Relaxed surfaces of Ni3As2O8 (Cmce)

Miller indices refer to the conventional cell with roughly a = 5.9 Å, b = 11.3 Å, c = 8.2 Å. A slab's termination, or an adsorbate's site, needn't be the most stable one. Unless it was free, the lattice is the bulk crystal's, which may come from another functional.

A (001) slab (4 As, 6 Ni and 16 O atoms, net moment 8 μB), relaxed in r2SCAN+U:
26
Lattice="5.9286 0 0 2.9643 5.6385 0 0 0 22.1567" pbc="T T F"
O 2.62 0.059 7.015
O 3.307 2.783 7.109
Ni 4.514 4.205 7.336
As 2.936 1.404 8.046
O 4.343 1.269 9.031
O 1.52 1.41 9.022
O 7.357 4.242 9.055
O 4.521 4.256 9.133
Ni 8.834 5.576 9.085
As 6.017 4.242 10.019
O 5.917 2.865 10.986
Ni 1.467 1.514 11.08
Ni 4.431 1.514 11.099
O 5.918 5.634 11.088
O 8.883 5.633 11.091
O 2.952 2.865 11.193
As 3.053 4.241 12.16
O 7.485 4.256 13.046
O 1.376 1.268 13.148
O 4.393 4.241 13.124
Ni 5.869 5.576 13.095
O 4.481 1.41 13.157
As 5.898 1.404 14.132
Ni 7.476 4.206 14.843
O 6.269 2.784 15.069
O 5.582 0.06 15.164

A (001) slab with H added as an adsorbate (4 As, 1 H, 6 Ni and 16 O atoms, net moment 5 μB), relaxed in r2SCAN+U with the first 9 atoms held:
27
Lattice="5.9286 0 0 2.9643 5.6385 0 0 0 22.1567" pbc="T T F"
O 2.623 0.07 5.676
O 3.306 2.747 5.764
Ni 4.613 4.111 5.988
As 2.931 1.39 6.736
O 4.342 1.281 7.723
O 1.517 1.418 7.711
O 7.321 4.259 7.802
Ni 8.819 5.579 7.831
O 4.514 4.277 7.901
As 5.979 4.262 8.782
O 5.917 2.857 9.722
O 5.929 0.049 9.821
Ni 1.481 1.521 9.821
Ni 4.428 1.517 9.792
O 2.955 0.016 9.864
O 2.948 2.861 9.898
As 2.95 4.264 10.846
O 7.464 4.32 11.737
O 4.312 4.16 11.812
O 1.501 1.265 11.943
Ni 5.827 5.451 11.9
O 4.665 1.625 11.968
H 4.465 2.62 12.014
As 6.131 1.465 13.06
Ni 7.463 4.365 13.722
O 6.252 2.885 13.907
O 5.786 0.137 13.986

A (001) slab with H added as an adsorbate (4 As, 1 H, 6 Ni and 16 O atoms, net moment 5 μB), relaxed in r2SCAN+U with the first 9 atoms held:
27
Lattice="5.9286 0 0 2.9643 5.6385 0 0 0 22.1567" pbc="T T F"
O 2.623 0.07 5.676
O 3.306 2.747 5.764
Ni 4.613 4.111 5.988
As 2.931 1.39 6.736
O 4.342 1.281 7.723
O 1.517 1.418 7.711
O 7.321 4.259 7.802
Ni 8.819 5.579 7.831
O 4.514 4.277 7.901
As 5.978 4.264 8.783
O 5.918 2.866 9.73
O 0.013 0.011 9.82
Ni 1.489 1.528 9.819
Ni 4.45 1.512 9.834
O 2.941 0.017 9.855
O 3.004 2.874 9.904
As 2.902 4.247 10.852
O 7.39 4.229 11.691
O 1.442 1.331 11.88
O 4.533 1.402 11.88
Ni 5.958 5.636 11.904
O 4.221 4.303 11.986
H 3.764 4.736 12.84
As 5.95 1.434 12.878
Ni 7.341 4.231 13.677
O 8.84 5.579 13.729
O 6.072 2.772 13.865

A (001) slab with H added as an adsorbate (4 As, 1 H, 6 Ni and 16 O atoms, net moment 5 μB), relaxed in r2SCAN+U with the first 9 atoms held:
27
Lattice="5.9286 0 0 2.9643 5.6385 0 0 0 22.1567" pbc="T T F"
O 2.623 0.07 5.676
O 3.306 2.747 5.764
Ni 4.613 4.111 5.988
As 2.931 1.39 6.736
O 4.342 1.281 7.723
O 1.517 1.418 7.711
O 7.321 4.259 7.802
Ni 8.819 5.579 7.831
O 4.514 4.277 7.901
As 5.979 4.27 8.783
O 5.913 2.873 9.732
O 0.017 0.03 9.827
O 2.939 0.038 9.834
Ni 1.47 1.544 9.81
Ni 4.425 1.526 9.796
O 2.961 2.877 9.915
As 2.998 4.256 10.888
O 7.478 4.285 11.742
O 4.432 1.412 11.847
O 4.354 4.302 11.869
Ni 5.888 5.613 11.851
O 1.356 1.361 11.988
As 5.815 1.367 12.844
H 5.068 3.45 13.12
O 5.793 2.983 13.623
Ni 7.288 4.406 13.688
O 5.597 0.218 14.031

A (001) slab with H added as an adsorbate (4 As, 1 H, 6 Ni and 16 O atoms, net moment 5 μB), relaxed in r2SCAN+U with the first 9 atoms held:
27
Lattice="5.9286 0 0 2.9643 5.6385 0 0 0 22.1567" pbc="T T F"
O 2.623 0.07 5.676
O 3.306 2.747 5.764
Ni 4.613 4.111 5.988
As 2.931 1.39 6.736
O 4.342 1.281 7.723
O 1.517 1.418 7.711
O 7.321 4.259 7.802
Ni 8.819 5.579 7.831
O 4.514 4.277 7.901
As 5.98 4.266 8.783
O 5.914 2.871 9.735
O 2.944 0.031 9.842
O 5.93 0.033 9.82
Ni 1.482 1.542 9.799
Ni 4.434 1.521 9.82
O 2.981 2.88 9.912
As 2.988 4.26 10.883
O 7.452 4.257 11.724
O 1.416 1.364 11.905
O 4.49 1.4 11.914
O 4.3 4.317 11.922
Ni 5.9 5.561 11.853
As 5.919 1.531 12.823
H 3.552 5.072 13.426
Ni 7.29 4.227 13.677
O 5.831 0.02 13.835
O 6.017 2.791 13.899

A (001) slab (4 As, 6 Ni and 16 O atoms, net moment 4 μB), relaxed in r2SCAN+U with the first 9 atoms held:
26
Lattice="5.9286 0 0 2.9643 5.6385 0 0 0 22.1567" pbc="T T F"
O 2.623 0.07 5.676
O 3.306 2.747 5.764
Ni 4.613 4.111 5.988
As 2.931 1.39 6.736
O 4.342 1.281 7.723
O 1.517 1.418 7.711
O 7.321 4.259 7.802
Ni 8.819 5.579 7.831
O 4.514 4.277 7.901
As 5.981 4.261 8.779
O 5.917 2.87 9.735
O 2.952 0.031 9.833
O 5.915 0.032 9.818
Ni 1.466 1.532 9.808
Ni 4.431 1.532 9.844
O 2.952 2.87 9.916
As 3.017 4.261 10.87
O 7.48 4.278 11.749
O 4.358 4.255 11.844
Ni 5.853 5.576 11.819
O 1.374 1.278 11.93
O 4.477 1.417 11.941
As 5.892 1.389 12.917
Ni 7.58 4.106 13.661
O 6.267 2.747 13.888
O 5.587 0.068 13.976
